Relaxed point defects in HgMg2ZnS4 (I-4)

Each is one defect in a periodic cell, named by the atoms that it adds and removes. Nearby atoms may have rearranged, and its site needn't be the most stable one. Unless it was free, the lattice is the bulk crystal's, which may come from another functional.

One S vacancy (Hg6Mg12S23Zn6, charge +2), loosely relaxed in r2SCAN:
47
Lattice="2.8213 -8.4638 -5.6764 2.8213 8.4638 -5.6764 8.4638 -2.8213 5.6764" pbc="T T T"
Zn 5.639 -2.842 -8.568
Mg 8.798 -0.389 -8.155
Zn 5.272 3.156 -8.133
S 4.275 -4.207 -7.22
S 6.917 -1.45 -7.167
S 4.303 1.383 -7.163
Mg 5.969 -5.316 -6.021
Hg 2.863 -2.684 -5.694
Mg 5.659 0.009 -5.672
Hg 8.476 -2.863 -5.598
Hg 8.462 2.79 -5.597
Mg 5.642 5.642 -5.649
S 12.678 -4.322 -4.184
S 4.259 -1.281 -4.16
S 9.885 -1.296 -4.192
S 7.061 1.281 -4.169
S 4.245 4.315 -4.177
S 7.001 -4.372 -4.119
Mg 11.258 -2.802 -2.862
Zn 2.816 0.024 -2.871
Mg 5.68 2.801 -2.877
Zn 8.488 -5.673 -2.832
Mg 5.623 -2.795 -2.833
Zn 8.485 -0.001 -2.826
S 9.74 -9.839 -1.535
S 7.159 -7.053 -1.475
S 4.157 -4.229 -1.471
S 9.767 -4.217 -1.535
S 1.54 -1.445 -1.533
S 7.164 -1.427 -1.528
S 4.168 1.39 -1.534
S 9.792 1.441 -1.522
S 7.138 4.236 -1.51
Hg 10.971 5.305 -0.364
Mg 8.491 -8.447 0.035
Mg 8.461 -2.825 -0.03
Hg 5.738 0.016 -0.025
Hg 11.21 0.02 0.045
Mg 8.434 2.799 -0.016
S 4.267 -1.514 1.446
S 9.921 -7.126 1.466
S 7.078 -4.13 1.489
S 9.845 -1.53 1.501
S 7.063 1.509 1.508
Mg 8.464 -5.653 2.778
Zn 5.638 -2.854 2.784
Mg 8.464 -0.013 2.807

One S vacancy (Hg6Mg12S23Zn6, charge -2), loosely relaxed in r2SCAN:
47
Lattice="2.8213 -8.4638 -5.6764 2.8213 8.4638 -5.6764 8.4638 -2.8213 5.6764" pbc="T T T"
Zn 5.571 -2.711 -8.624
Mg 8.174 0.257 -8.505
Zn 6.212 2.212 -8.415
S 4.297 -4.152 -7.257
S 6.939 -1.431 -7.178
S 4.284 1.364 -7.148
Mg 5.577 -5.674 -5.867
Hg 8.385 -2.899 -5.679
Mg 11.279 -0.059 -5.66
Mg 5.61 -0.034 -5.692
Hg 3.661 -7.531 -5.626
S 12.801 -4.15 -4.308
S 6.923 -4.465 -4.186
S 4.225 -1.365 -4.198
S 9.823 -1.376 -4.163
S 7.049 1.285 -4.211
S 4.214 4.333 -4.182
Mg 11.327 -2.872 -2.874
Mg 5.655 2.818 -2.908
Zn 8.452 -5.691 -2.831
Mg 5.596 -2.865 -2.828
Zn 2.786 -0.096 -2.813
Zn 8.429 -0.03 -2.829
S 4.188 1.392 -1.58
S 9.708 -9.875 -1.516
S 7.15 -7.093 -1.487
S 4.122 -4.205 -1.455
S 9.759 -4.238 -1.514
S 1.464 -1.475 -1.532
S 7.114 -1.455 -1.483
S 9.743 1.415 -1.525
S 7.125 4.204 -1.53
Hg 5.686 -5.583 -0.029
Mg 2.769 -2.786 -0.023
Mg 8.46 -2.839 0.022
Hg 11.254 -0.049 -0.009
Mg 8.559 2.921 0.003
Hg 11.154 -5.77 0.075
Hg 5.614 -0.003 0.064
S 7.05 -4.122 1.546
S 4.062 -1.382 1.542
S 7.104 1.547 1.472
S 9.921 -7.335 1.563
S 9.834 -1.527 1.553
Mg 8.52 -5.721 2.809
Zn 5.558 -2.729 2.837
Mg 8.412 -0.029 2.895

One S vacancy (Hg6Mg12S23Zn6, charge +1, atomic moments summing to 0.5 μB), relaxed in r2SCAN:
47
Lattice="2.8213 -8.4638 -5.6764 2.8213 8.4638 -5.6764 8.4638 -2.8213 5.6764" pbc="T T T"
Zn 5.606 -2.819 -8.58
Mg 8.651 -0.303 -8.343
Zn 5.255 3.116 -8.212
S 4.277 -4.239 -7.235
S 6.917 -1.447 -7.173
S 4.28 1.377 -7.171
Mg 5.691 -5.607 -5.891
Mg 5.65 0.009 -5.685
Mg 11.281 -0.03 -5.692
Hg 8.435 -2.907 -5.625
Hg 8.471 2.775 -5.619
Hg 3.162 -8.181 -5.476
S 6.935 -4.444 -4.184
S 12.77 -4.245 -4.232
S 4.246 -1.316 -4.204
S 9.861 -1.333 -4.198
S 7.039 1.29 -4.168
S 4.252 4.33 -4.186
Zn 8.46 -5.683 -2.869
Mg 11.278 -2.85 -2.895
Mg 5.615 -2.833 -2.873
Zn 2.811 -0.038 -2.862
Mg 5.658 2.825 -2.857
Zn 8.473 -0.017 -2.842
S 9.748 -4.237 -1.557
S 4.159 1.374 -1.552
S 9.82 -9.883 -1.461
S 7.117 -7.088 -1.533
S 4.138 -4.265 -1.517
S 7.144 -1.453 -1.547
S 1.529 -1.411 -1.489
S 9.781 1.42 -1.527
S 7.15 4.23 -1.513
Hg 11.299 -5.575 -0.045
Mg 2.835 -2.818 -0.01
Mg 8.461 -2.833 -0.04
Hg 5.734 0.03 -0.027
Mg 8.523 2.873 -0.018
Hg 11.208 0.023 0.059
S 4.304 -1.542 1.45
S 9.827 -7.104 1.466
S 7.062 -4.129 1.475
S 9.844 -1.543 1.497
S 7.097 1.541 1.472
Mg 8.422 -0.033 2.811
Mg 8.445 -5.585 2.851
Zn 5.7 -2.828 2.867

One S vacancy (Hg6Mg12S23Zn6, charge -1, atomic moments summing to 0.5 μB), relaxed in r2SCAN:
47
Lattice="2.8213 -8.4638 -5.6764 2.8213 8.4638 -5.6764 8.4638 -2.8213 5.6764" pbc="T T T"
Zn 5.597 -2.758 -8.609
Mg 8.347 0.011 -8.57
Zn 5.646 2.712 -8.518
S 4.305 -4.227 -7.25
S 6.926 -1.4 -7.193
S 4.28 1.381 -7.178
Mg 5.545 -5.746 -5.826
Hg 8.401 -2.895 -5.684
Mg 11.253 -0.051 -5.725
Mg 5.616 0.002 -5.692
Hg 3.582 -7.666 -5.141
S 12.835 -4.16 -4.284
S 6.912 -4.472 -4.223
S 4.221 -1.34 -4.204
S 9.841 -1.35 -4.192
S 7.031 1.292 -4.182
S 4.249 4.332 -4.174
Zn 8.44 -5.696 -2.889
Mg 5.61 -2.864 -2.878
Mg 11.31 -2.867 -2.904
Mg 5.654 2.826 -2.855
Zn 2.766 -0.099 -2.798
Zn 8.461 -0.011 -2.84
S 7.091 -7.104 -1.568
S 9.748 -4.25 -1.564
S 4.157 1.378 -1.56
S 4.119 -4.254 -1.531
S 7.131 -1.465 -1.534
S 9.767 1.422 -1.52
S 7.16 4.208 -1.504
S 9.846 -9.907 -1.405
S 1.466 -1.411 -1.435
Hg 11.244 -5.679 -0.015
Hg 5.648 -5.633 0.007
Mg 2.807 -2.815 -0.034
Mg 8.463 -2.847 -0.024
Hg 5.655 -0.011 0.006
Hg 11.239 -0.034 0.039
Mg 8.576 2.907 0.014
S 9.849 -7.21 1.497
S 7.066 -4.136 1.506
S 9.824 -1.566 1.535
S 4.208 -1.495 1.52
S 7.108 1.527 1.459
Mg 8.504 -5.626 2.876
Zn 5.691 -2.778 2.909
Mg 8.406 -0.05 2.857

One Mg vacancy (Hg6Mg11S24Zn6, charge -2), relaxed in r2SCAN:
47
Lattice="2.8213 -8.4638 -5.6764 2.8213 8.4638 -5.6764 8.4638 -2.8213 5.6764" pbc="T T T"
Hg 5.642 -0.002 -11.318
Zn 5.698 -2.817 -8.49
Mg 8.408 -0.017 -8.482
Zn 5.578 2.816 -8.492
S 4.31 -4.235 -7.175
S 6.863 -1.337 -7.197
S 4.43 1.323 -7.198
Hg 8.358 -2.672 -5.78
Hg 2.961 2.676 -5.778
Mg 5.651 -5.609 -5.679
Mg 5.642 5.614 -5.681
Hg 2.953 -2.69 -5.558
Hg 8.309 2.705 -5.586
S 4.248 -6.926 -4.188
S 12.677 -4.354 -4.181
S 7.06 -4.301 -4.183
S 9.896 -1.323 -4.176
S 4.329 -1.209 -4.171
S 6.978 1.205 -4.176
S 4.243 4.295 -4.186
Mg 5.625 -2.771 -2.873
Zn 2.86 -0.046 -2.869
Zn 8.461 0.061 -2.869
Mg 5.683 2.77 -2.882
Zn 8.452 -5.621 -2.83
Mg 11.33 -2.794 -2.812
Mg 11.273 2.815 -2.844
Zn 8.461 5.614 -2.847
S 9.769 -9.862 -1.514
S 7.13 -7.05 -1.509
S 4.15 -4.214 -1.521
S 9.797 -4.228 -1.503
S 1.498 -1.428 -1.495
S 7.176 -1.425 -1.494
S 4.126 1.434 -1.494
S 9.804 1.412 -1.477
S 7.136 4.22 -1.501
Mg 8.447 -8.451 -0.007
Mg 8.484 -2.831 0.001
Hg 5.636 -0.015 -0.023
Mg 8.46 2.818 -0.018
S 9.861 -7.123 1.469
S 7.057 -4.146 1.479
S 4.21 -1.509 1.507
S 9.868 -1.504 1.509
S 7.057 1.511 1.501
Mg 8.474 0.006 2.835

One Hg vacancy (Hg5Mg12S24Zn6, charge -2), relaxed in r2SCAN:
47
Lattice="2.8213 -8.4638 -5.6764 2.8213 8.4638 -5.6764 8.4638 -2.8213 5.6764" pbc="T T T"
Zn 5.574 -2.777 -8.57
S 4.34 -4.264 -7.189
S 6.961 -1.412 -7.175
S 4.333 1.411 -7.175
Hg 8.478 -2.828 -5.681
Mg 5.646 -0.002 -5.695
Hg 2.829 2.83 -5.67
Mg 5.58 -5.717 -5.644
S 4.186 -7.01 -4.221
S 7.04 -4.35 -4.179
S 12.756 -4.274 -4.22
S 4.247 -1.315 -4.191
S 9.896 -1.319 -4.161
S 7.05 1.312 -4.184
S 4.254 4.333 -4.169
Mg 5.582 -8.419 -2.893
Zn 2.895 -5.69 -2.904
Mg 11.362 -2.869 -2.889
Zn 8.478 -5.658 -2.838
Mg 5.636 -2.828 -2.847
Zn 2.761 -0.087 -2.781
Zn 8.481 0.004 -2.837
Mg 5.646 2.827 -2.841
S 7.159 -7.088 -1.5
S 4.115 -4.2 -1.497
S 9.788 -4.215 -1.508
S 7.141 -1.416 -1.504
S 4.134 1.42 -1.526
S 9.777 1.434 -1.51
S 7.158 4.206 -1.504
S 9.835 -9.926 -1.448
S 1.439 -1.354 -1.448
Mg 8.527 -8.531 -0.039
Hg 11.28 -5.705 0.002
Hg 5.667 -5.615 -0.028
Mg 8.47 -2.817 0
Mg 2.749 -2.75 -0.045
Hg 5.597 0.015 0.039
Mg 8.537 2.883 0.047
S 9.839 -7.153 1.523
S 7.059 -4.12 1.5
S 4.201 -1.521 1.512
S 9.874 -1.511 1.497
S 7.091 1.508 1.495
Mg 8.511 -5.574 2.888
Zn 5.69 -2.743 2.905
Mg 8.419 -0.067 2.895

One Zn vacancy (Hg6Mg12S24Zn5, charge -2), loosely relaxed in r2SCAN:
47
Lattice="2.8213 -8.4638 -5.6764 2.8213 8.4638 -5.6764 8.4638 -2.8213 5.6764" pbc="T T T"
Zn 5.625 -2.814 -8.534
S 4.322 -4.218 -7.173
S 6.958 -1.403 -7.196
S 4.35 1.357 -7.206
Hg 2.923 2.694 -5.753
Mg 5.617 -5.673 -5.676
Hg 8.449 -2.8 -5.666
Mg 5.607 0.013 -5.706
Hg 2.953 -8.376 -5.598
S 4.29 -6.93 -4.164
S 7.041 -4.328 -4.186
S 12.683 -4.319 -4.201
S 4.247 -1.321 -4.184
S 9.884 -1.315 -4.174
S 7.06 1.309 -4.193
S 4.23 4.33 -4.184
Mg 5.621 -8.424 -2.876
Zn 2.814 -0.032 -2.85
Mg 5.652 2.821 -2.878
Zn 8.441 -5.635 -2.819
Mg 5.615 -2.838 -2.809
Mg 11.319 -2.808 -2.809
Zn 8.473 0.016 -2.84
S 9.775 -9.865 -1.481
S 7.136 -7.062 -1.5
S 4.12 -4.172 -1.526
S 9.772 -4.213 -1.515
S 1.498 -1.431 -1.507
S 7.163 -1.419 -1.5
S 4.145 1.423 -1.533
S 9.779 1.409 -1.48
S 7.146 4.214 -1.506
Hg 5.563 -5.521 -0.086
Mg 8.475 -8.415 0.019
Mg 2.85 -2.842 -0.029
Mg 8.474 -2.826 0.012
Hg 5.617 -0.023 0.002
Mg 8.473 2.818 -0.003
Hg 11.164 -5.723 0.107
S 9.822 -7.176 1.529
S 7.078 -4.135 1.52
S 4.223 -1.521 1.528
S 9.85 -1.496 1.526
S 7.055 1.513 1.505
Mg 8.482 -5.684 2.814
Zn 5.675 -2.822 2.851
Mg 8.456 0.01 2.868

One Zn vacancy (Hg6Mg12S24Zn5, charge -1, atomic moments summing to 0.7 μB), relaxed in r2SCAN:
47
Lattice="2.8213 -8.4638 -5.6764 2.8213 8.4638 -5.6764 8.4638 -2.8213 5.6764" pbc="T T T"
Zn 5.63 -2.803 -8.533
S 4.322 -4.212 -7.184
S 6.95 -1.393 -7.191
S 4.348 1.398 -7.222
Mg 5.653 -5.63 -5.703
Hg 8.457 -2.797 -5.675
Mg 5.616 0.037 -5.705
Hg 2.897 2.691 -5.724
Mg 5.666 5.593 -5.688
Hg 2.896 -8.399 -5.617
S 4.313 -6.953 -4.216
S 7.05 -4.321 -4.181
S 12.682 -4.312 -4.198
S 4.247 -1.312 -4.185
S 9.877 -1.312 -4.169
S 7.057 1.321 -4.191
S 4.221 4.323 -4.177
Zn 2.823 -0.018 -2.85
Mg 5.651 2.824 -2.867
Mg 5.636 -8.433 -2.833
Zn 8.447 -5.634 -2.825
Mg 5.614 -2.845 -2.82
Mg 11.308 -2.798 -2.818
Zn 8.462 0.016 -2.84
Mg 11.296 2.768 -2.813
S 9.773 -9.868 -1.492
S 7.14 -7.044 -1.485
S 4.105 -4.225 -1.549
S 9.78 -4.22 -1.506
S 1.516 -1.427 -1.491
S 7.156 -1.433 -1.505
S 4.148 1.417 -1.526
S 9.769 1.396 -1.468
S 7.146 4.22 -1.506
Hg 5.573 -5.513 -0.056
Mg 8.458 -8.443 0.01
Mg 8.467 -2.832 0.011
Hg 5.639 -0.02 0
Mg 8.464 2.821 -0.001
Hg 11.208 -5.703 0.078
S 9.827 -7.17 1.508
S 7.085 -4.153 1.533
S 4.219 -1.518 1.518
S 9.843 -1.509 1.531
S 7.053 1.515 1.508
Zn 5.663 -2.825 2.848
Mg 8.455 0.013 2.858

One interstitial S atom (Hg6Mg12S25Zn6, charge -2), loosely relaxed in r2SCAN:
49
Lattice="2.8213 -8.4638 -5.6764 2.8213 8.4638 -5.6764 8.4638 -2.8213 5.6764" pbc="T T T"
Zn 5.636 -2.925 -8.561
Mg 8.397 0.04 -8.488
S 4.403 1.375 -7.363
S 4.299 -4.313 -7.206
S 6.927 -1.453 -7.2
Mg 5.623 -5.639 -5.672
Hg 8.534 -2.866 -5.726
Mg 5.607 -0.023 -5.734
Hg 2.845 8.346 -5.708
Hg 8.354 2.868 -5.631
Mg 5.824 5.457 -5.415
S 4.21 -6.928 -4.191
S 12.659 -4.439 -4.187
S 6.983 -4.262 -4.198
S 4.234 -1.325 -4.236
S 9.862 -1.276 -4.199
S 6.944 1.318 -4.244
S 4.27 4.18 -4.111
S 9.726 -6.831 -3.911
Zn 2.801 -5.497 -2.983
Mg 11.256 -2.861 -2.949
Mg 5.62 -2.76 -2.872
Zn 8.547 0.224 -2.888
Mg 5.655 2.754 -2.751
Zn 8.313 -5.505 -2.734
Zn 8.462 5.608 -2.749
Zn 2.989 -0.227 -2.551
S 9.97 1.853 -2.041
S 7.054 -1.23 -1.665
S 4.104 -4.177 -1.582
S 9.687 -4.021 -1.484
S 9.735 -9.881 -1.374
S 7.046 -7.023 -1.447
S 4.168 1.393 -1.395
S 7.22 4.088 -1.409
S 1.691 -1.638 -1.119
Hg 11.408 0.063 -0.43
Hg 11.252 -5.576 -0.183
Mg 8.444 -8.363 0.031
Mg 8.514 -2.335 -0.02
Mg 8.611 2.443 -0.005
Hg 5.758 0.056 0.188
S 9.197 0.101 0.511
S 6.841 -3.871 1.211
S 9.854 -6.953 1.432
S 4.231 -1.466 1.658
S 9.504 -2.557 2.158
Mg 8.664 -4.95 2.572
Mg 8.535 -0.25 2.793

One interstitial S atom (Hg6Mg12S25Zn6, charge -1, atomic moments summing to 0.7 μB), loosely relaxed in r2SCAN:
49
Lattice="2.8213 -8.4638 -5.6764 2.8213 8.4638 -5.6764 8.4638 -2.8213 5.6764" pbc="T T T"
Zn 5.643 -2.855 -8.539
Mg 8.425 0.034 -8.512
S 4.384 1.375 -7.335
S 4.314 -4.257 -7.201
S 6.952 -1.426 -7.198
Hg 3.11 3.082 -6.056
Mg 5.623 -5.638 -5.696
Hg 8.523 -2.88 -5.732
Mg 5.625 -0.002 -5.733
Mg 11.222 0.088 -5.638
Hg 8.389 2.871 -5.639
Mg 5.773 5.552 -5.534
S 4.223 -6.948 -4.216
S 12.66 -4.42 -4.194
S 6.982 -4.276 -4.207
S 4.223 -1.3 -4.237
S 9.847 -1.301 -4.192
S 6.977 1.317 -4.229
S 4.306 4.279 -4.118
S 9.735 -6.834 -3.983
Zn 2.824 -5.565 -2.954
Mg 11.251 -2.852 -2.924
Mg 5.59 -2.788 -2.901
Zn 8.48 0.097 -2.875
Zn 8.325 -5.512 -2.756
Mg 5.684 2.784 -2.78
Zn 8.461 5.621 -2.758
Zn 3.024 -0.147 -2.602
S 9.886 1.707 -1.908
S 4.108 -4.196 -1.564
S 7.031 -1.318 -1.637
S 7.062 -7.018 -1.471
S 9.696 -4.067 -1.478
S 9.691 -9.838 -1.399
S 4.204 1.423 -1.413
S 7.232 4.107 -1.422
S 1.6 -1.56 -1.274
Hg 11.25 -5.582 -0.136
Mg 8.479 -2.481 -0.016
Mg 8.568 2.477 0.038
Hg 11.242 5.594 -0.029
Hg 5.747 0.015 0.142
S 9.31 -0.158 0.547
S 6.938 -3.955 1.313
S 9.864 -7.025 1.445
S 4.238 -1.484 1.6
S 9.549 -2.246 2.204
Mg 8.588 -5.229 2.622
Mg 8.431 -0.055 2.84

One interstitial Mg atom (Hg6Mg13S24Zn6, charge +2), loosely relaxed in r2SCAN:
49
Lattice="2.8213 -8.4638 -5.6764 2.8213 8.4638 -5.6764 8.4638 -2.8213 5.6764" pbc="T T T"
Zn 5.642 -2.824 -8.533
Mg 8.251 0.033 -8.489
Zn 5.598 2.84 -8.496
S 6.901 -1.421 -7.158
S 4.344 1.403 -7.177
S 4.373 -4.201 -7.149
Mg 5.646 -5.611 -5.655
Hg 8.473 -2.777 -5.69
Mg 5.607 -0.011 -5.665
Hg 2.87 2.849 -5.7
Hg 2.845 -2.823 -5.639
Mg 11.292 0.006 -5.574
Hg 8.242 2.948 -5.518
Hg 2.95 8.29 -5.525
S 4.185 -6.9 -4.202
S 7.076 -4.324 -4.195
S 12.643 -4.35 -4.17
S 9.888 -1.332 -4.163
S 4.259 4.374 -4.199
S 4.252 -1.32 -4.141
S 7.028 1.27 -4.147
Mg 8.456 -8.459 -2.981
Mg 5.668 -2.841 -2.874
Zn 2.819 -0.007 -2.875
Mg 5.622 2.841 -2.876
Zn 8.475 -5.492 -2.809
Mg 11.297 -2.805 -2.82
Zn 8.508 -0.001 -2.845
Mg 11.265 2.81 -2.829
Zn 8.467 5.497 -2.814
S 9.784 -9.839 -1.546
S 7.136 -7.084 -1.532
S 4.142 -4.207 -1.53
S 9.821 -4.218 -1.476
S 7.222 -1.487 -1.54
S 1.495 -1.401 -1.533
S 9.773 1.414 -1.503
S 4.072 1.476 -1.545
S 7.119 4.194 -1.491
Hg 5.647 -0.007 -0.407
Mg 2.804 -2.812 -0.057
Mg 8.506 -2.839 0.018
Mg 8.471 2.811 -0.032
S 9.866 -7.12 1.523
S 7.069 -4.148 1.482
S 4.209 -1.458 1.508
S 9.919 -1.513 1.461
S 7.068 1.46 1.515
Mg 8.677 -0.008 2.852

One interstitial Mg atom (Hg6Mg13S24Zn6, charge +1, atomic moments summing to 0.7 μB), relaxed in r2SCAN:
49
Lattice="2.8213 -8.4638 -5.6764 2.8213 8.4638 -5.6764 8.4638 -2.8213 5.6764" pbc="T T T"
Zn 5.655 -2.826 -8.515
Mg 8.234 -0.004 -8.421
S 4.34 1.423 -7.189
S 4.451 -4.205 -7.062
S 6.859 -1.427 -7.084
Hg 2.844 -2.817 -5.686
Hg 8.463 -2.814 -5.675
Hg 2.83 2.838 -5.69
Mg 5.732 -5.685 -5.645
Mg 5.569 0.015 -5.64
Hg 8.294 2.928 -5.61
Hg 2.928 8.325 -5.562
S 4.212 -6.924 -4.189
S 7.108 -4.375 -4.161
S 12.673 -4.332 -4.16
S 9.925 -1.328 -4.219
S 7.047 1.299 -4.189
S 4.23 4.375 -4.232
S 4.221 -1.316 -4.148
S 10.109 -6.837 -3.876
Mg 8.47 -8.472 -3.238
Zn 2.782 -5.617 -2.853
Mg 5.666 -2.845 -2.923
Zn 2.779 0.009 -2.909
Zn 8.526 -0.005 -2.899
Mg 5.62 2.854 -2.908
Mg 11.293 -2.796 -2.825
Zn 8.404 5.444 -2.763
Zn 8.547 -5.471 -2.737
S 7.232 -1.493 -1.676
S 4.034 1.509 -1.674
S 9.758 -9.847 -1.599
S 7.17 -7.109 -1.587
S 4.129 -4.187 -1.557
S 1.482 -1.403 -1.551
S 9.776 1.417 -1.533
S 9.819 -4.128 -1.4
S 7.11 4.106 -1.422
Hg 5.65 0.025 -0.313
Mg 2.809 -2.786 -0.052
Mg 8.488 -8.464 0.016
Mg 8.408 -2.752 0.002
Mg 8.497 2.757 0.022
S 9.859 -7.129 1.484
S 7.038 -4.136 1.477
S 9.849 -1.485 1.461
S 4.023 -1.645 1.747
Mg 8.441 -5.649 2.809
Mg 8.716 0.004 2.967

One interstitial Hg atom (Hg7Mg12S24Zn6, charge +2), loosely relaxed in r2SCAN:
49
Lattice="2.8213 -8.4638 -5.6764 2.8213 8.4638 -5.6764 8.4638 -2.8213 5.6764" pbc="T T T"
Hg 5.595 -0.054 -11.25
Zn 5.639 -2.817 -8.452
Zn 5.621 2.808 -8.478
Mg 8.309 0.005 -8.34
S 4.345 1.401 -7.126
S 4.433 -4.22 -7.015
S 6.886 -1.433 -7.048
Hg 8.431 2.819 -5.65
Hg 2.882 2.852 -5.68
Hg 2.824 -2.848 -5.604
Hg 8.462 -2.801 -5.622
Mg 5.597 0.004 -5.595
Mg 5.652 -5.667 -5.516
S 9.962 -1.342 -4.192
S 4.226 4.452 -4.215
S 4.213 -6.992 -4.117
S 7.141 -4.41 -4.128
S 12.651 -4.365 -4.094
S 4.229 -1.305 -4.066
S 7.039 1.306 -4.111
S 10.086 -6.794 -3.873
Mg 5.637 -2.963 -2.918
Zn 2.663 0.006 -2.927
Zn 8.625 0.026 -2.93
Mg 5.646 2.977 -2.949
Mg 11.3 -2.811 -2.767
Mg 11.275 2.817 -2.83
Zn 8.457 5.495 -2.673
Zn 8.481 -5.496 -2.593
S 7.308 -1.584 -1.657
S 3.983 1.604 -1.663
S 9.785 -9.892 -1.495
S 7.149 -7.075 -1.466
S 4.137 -4.233 -1.496
S 1.451 -1.36 -1.514
S 9.789 1.408 -1.495
Hg 5.658 0.02 -1.416
S 7.101 4.144 -1.403
S 9.813 -4.129 -1.331
Mg 2.779 -2.791 -0.115
Mg 8.51 -8.466 0.015
Mg 8.523 2.804 -0.001
Mg 8.439 -2.816 0.157
S 9.868 -7.157 1.544
S 9.825 -1.398 1.495
Hg 5.651 0.021 1.535
S 7.005 -4.149 1.552
S 4.043 -1.648 1.707
Mg 8.623 -0.004 3.061

One interstitial Hg atom (Hg7Mg12S24Zn6, charge +1, atomic moments summing to 0.7 μB), relaxed in r2SCAN:
49
Lattice="2.8213 -8.4638 -5.6764 2.8213 8.4638 -5.6764 8.4638 -2.8213 5.6764" pbc="T T T"
Hg 5.621 -0.046 -11.235
Zn 5.634 2.823 -8.469
Zn 5.644 -2.823 -8.438
Mg 8.33 0 -8.314
S 4.341 1.411 -7.126
S 4.439 -4.224 -6.996
S 6.879 -1.429 -7.022
Hg 2.848 2.845 -5.66
Mg 5.689 -5.723 -5.578
Hg 2.816 -2.837 -5.648
Hg 8.467 -2.826 -5.614
Mg 5.584 0.013 -5.583
Hg 8.434 2.832 -5.64
S 7.135 -4.456 -4.152
S 9.982 -1.334 -4.221
S 4.209 4.449 -4.231
S 4.243 -6.982 -4.1
S 12.676 -4.348 -4.086
S 4.206 -1.311 -4.09
S 7.037 1.321 -4.121
S 10.159 -6.749 -3.738
Mg 5.626 -2.969 -2.963
Zn 2.648 0.013 -2.96
Zn 8.604 0.005 -2.944
Mg 5.641 2.981 -2.946
Mg 11.296 -2.805 -2.774
Mg 11.277 2.822 -2.809
Zn 8.493 -5.509 -2.599
Zn 8.462 5.501 -2.65
S 7.34 -1.654 -1.806
S 3.902 1.661 -1.816
S 9.807 -9.903 -1.467
S 4.138 -4.206 -1.483
S 1.475 -1.362 -1.502
S 9.765 1.406 -1.496
S 7.151 -7.06 -1.445
S 7.119 4.109 -1.374
S 9.806 -4.113 -1.333
Hg 5.653 0.036 -1.304
Mg 2.815 -2.753 -0.054
Mg 8.533 -8.45 0.006
Mg 8.37 -2.79 0.08
Mg 8.51 2.766 0.069
Hg 5.655 0.041 1.403
S 9.76 -1.416 1.458
S 9.874 -7.146 1.553
S 7.017 -4.136 1.561
S 4.004 -1.706 1.837
Mg 8.63 -0.018 3.076

One interstitial Zn atom (Hg6Mg12S24Zn7, charge +2), loosely relaxed in r2SCAN:
49
Lattice="2.8213 -8.4638 -5.6764 2.8213 8.4638 -5.6764 8.4638 -2.8213 5.6764" pbc="T T T"
Zn 5.791 -2.833 -8.549
Zn 5.654 2.825 -8.48
S 4.267 -4.243 -7.224
S 6.981 -1.41 -7.2
S 4.353 1.415 -7.17
Mg 5.648 -5.647 -5.655
Hg 8.528 -2.826 -5.73
Mg 5.687 0.01 -5.723
Hg 8.43 2.813 -5.68
Mg 5.669 5.602 -5.679
Hg 2.862 -2.831 -5.287
S 4.241 -6.95 -4.163
S 12.663 -4.354 -4.154
S 7.061 -4.308 -4.233
S 9.866 -1.282 -4.227
S 7.045 1.303 -4.189
S 4.258 4.29 -4.204
S 4.342 -1.27 -4.138
Mg 5.655 -8.475 -2.856
Zn 8.332 -5.664 -2.881
Mg 11.306 -2.659 -2.883
Zn 8.472 0.021 -2.885
Mg 5.65 2.795 -2.866
Mg 11.275 2.805 -2.851
Zn 11.303 -5.664 -2.774
Mg 5.712 -2.843 -2.832
Zn 2.853 -0.01 -2.828
S 9.867 -4.275 -1.564
S 7.15 4.202 -1.557
S 9.743 -9.929 -1.513
S 7.13 -7.063 -1.522
S 4.162 -4.209 -1.536
S 1.544 -1.468 -1.527
S 7.239 -1.445 -1.516
S 4.129 1.438 -1.494
S 9.791 1.395 -1.535
Hg 5.485 -0.245 -0.214
Hg 0.207 0.153 -0.178
Mg 8.445 -8.47 -0.061
Mg 8.466 2.803 -0.115
Mg 8.505 -2.864 -0.006
Hg 11.272 0 -0.019
S 9.831 -7.219 1.508
S 7.096 -4.167 1.456
S 9.919 -1.579 1.472
S 4.241 -1.533 1.51
S 7.106 1.498 1.526
Zn 5.67 -2.897 2.785
Mg 8.451 -0.19 2.786

S in place of one Mg atom (Hg6Mg11S25Zn6, charge +2), loosely relaxed in r2SCAN:
48
Lattice="2.8213 -8.4638 -5.6764 2.8213 8.4638 -5.6764 8.4638 -2.8213 5.6764" pbc="T T T"
Zn 5.487 -2.898 -8.591
Mg 8.437 0.047 -8.453
S 4.312 -4.338 -7.22
S 4.278 1.376 -7.174
S 6.769 -1.438 -7.018
S 5.646 -0.125 -5.787
Mg 5.619 -5.717 -5.687
Mg 11.284 -0.019 -5.668
Hg 2.799 2.942 -5.58
Hg 8.451 2.853 -5.646
Hg 8.679 -3.018 -5.41
S 4.374 -1.239 -4.584
S 4.218 -7.003 -4.163
S 6.995 -4.385 -4.189
S 12.673 -4.324 -4.212
S 9.89 -1.28 -4.12
S 4.267 4.402 -4.141
S 7.16 1.412 -4.019
Mg 11.256 -2.875 -2.86
Mg 5.701 -2.818 -2.879
Zn 8.41 -5.704 -2.849
Zn 2.886 -5.647 -2.836
Zn 8.476 0.004 -2.751
Zn 2.708 0.193 -2.774
Mg 5.622 2.853 -2.81
S 1.573 -1.417 -1.581
S 9.775 -9.865 -1.497
S 7.131 -7.068 -1.453
S 4.155 -4.178 -1.546
S 9.723 -4.244 -1.542
S 7.106 -1.411 -1.506
S 4.159 1.399 -1.511
S 9.829 1.438 -1.5
S 7.137 4.252 -1.496
Hg 11.052 -5.903 -0.248
Mg 2.851 -2.791 -0.02
Mg 8.414 -2.842 -0.037
Mg 8.447 2.8 -0.031
Hg 5.604 -0.059 0.072
S 9.849 -1.51 1.422
S 9.87 -7.178 1.545
S 7.043 -4.093 1.515
S 7.036 1.511 1.483
S 4.149 -1.497 1.581
Mg 8.457 -5.602 2.808
Mg 8.409 -0.045 2.77
Zn 5.636 -2.791 2.851
Hg 8.483 -2.848 5.612
